Relaxed structures from a DFT study of the aqueous oxidation of the Si-H bond of SiH2F-H by peracetic acid; 3 further explicit waters, multistep oxidation

They can include metastable forms and fragments. Learned potentials proposed many of the starting structures.

The reactants' complex (2 C, 1 F, 13 H, 6 O and 1 Si atoms, singlet), relaxed in B3LYP-D4 in a continuum of water:
23
pbc="F F F"
F -3.745 0.984 -0.278
Si -2.132 1.374 -0.317
H -2.115 2.707 0.314
O 1.529 -0.229 -1.377
O 0.385 -1.032 -1.678
C 0.081 -1.921 -0.706
C -1.112 -2.738 -1.099
O 0.695 -2.018 0.336
O 0.308 1.885 -0.389
O 1.283 1.91 2.085
O 2.517 -0.511 1.831
H -1.84 1.355 -1.761
H -1.527 0.292 0.478
H 1.95 -1.002 1.196
H -1.418 -2.551 -2.135
H -0.871 -3.801 -0.956
H -1.937 -2.478 -0.417
H 0.587 1.82 2.755
H 0.655 1.975 0.546
H 1.739 1.029 2.064
H 1.099 0.616 -1.028
H 0.51 2.723 -0.834
H 3.361 -0.389 1.369

The products' complex (2 C, 1 F, 13 H, 6 O and 1 Si atoms, singlet), relaxed in B3LYP-D4 in a continuum of water:
23
pbc="F F F"
F -0.082 -1.463 -2.331
Si 1.329 -0.737 -2.692
H -0.173 1.513 -1.264
O -0.896 1.824 -0.683
O -2.042 -0.279 0.292
C -1.374 -1.136 1.034
C -2.19 -2.317 1.475
O -0.188 -0.994 1.335
O 1.885 0.635 0.733
O 0.683 3.076 1.216
O 1.45 0.66 -1.863
H 2.38 -1.703 -2.318
H 1.271 -0.42 -4.129
H -1.495 0.524 -0.032
H -3.111 -1.97 1.968
H -2.492 -2.894 0.586
H -1.613 -2.955 2.153
H 1.127 0.047 0.986
H 2.682 0.231 1.11
H -0.431 2.349 0.012
H 1.243 2.266 1.199
H 1.728 0.639 -0.898
H 0.308 3.103 2.109

An intermediate (2 C, 1 F, 13 H, 6 O and 1 Si atoms, singlet), relaxed in B3LYP-D4 in a continuum of water:
23
pbc="F F F"
F 3.129 2.008 0.701
Si 1.823 1.119 1.225
H 1.508 0.317 0.033
O -0.313 -2.559 -1.739
O 0.117 -1.254 -2.134
C -0.781 -0.283 -1.852
C -0.304 1.046 -2.349
O -1.829 -0.498 -1.276
O -2.321 0.957 1.056
O -0.076 -0.222 1.983
O 0.4 -2.637 0.771
H 2.4 0.385 2.366
H 0.859 2.183 1.562
H -0.02 -2.6 -0.766
H -0.409 1.778 -1.536
H 0.734 1.008 -2.699
H -0.964 1.354 -3.176
H -2.289 0.587 0.149
H -2.188 1.911 0.944
H -0.12 -0.275 2.951
H -0.925 0.217 1.699
H 0.211 -1.776 1.223
H 1.357 -2.765 0.86

An intermediate (2 C, 1 F, 13 H, 6 O and 1 Si atoms, singlet), relaxed in B3LYP-D4 in a continuum of water:
23
pbc="F F F"
F 1.6 -2.031 -3.588
Si 1.144 -1.093 -2.226
H 1.07 -2.253 -1.302
O 0.579 -0.182 -0.558
O 0.495 1.237 -0.743
C -0.731 1.73 -0.487
C -0.768 3.213 -0.703
O -1.671 1.05 -0.122
O -0.114 -1.803 2.823
O -1.929 -1.548 0.869
O 1.677 -0.514 1.622
H -0.079 -0.536 -2.851
H 2.356 -0.238 -2.238
H 1.239 -0.363 0.645
H -1.01 3.694 0.258
H 0.185 3.6 -1.083
H -1.579 3.44 -1.411
H -0.86 -1.725 2.163
H -0.423 -1.356 3.627
H -1.769 -0.663 0.468
H -2.86 -1.538 1.137
H 0.974 -1.06 2.18
H 2.476 -1.06 1.52
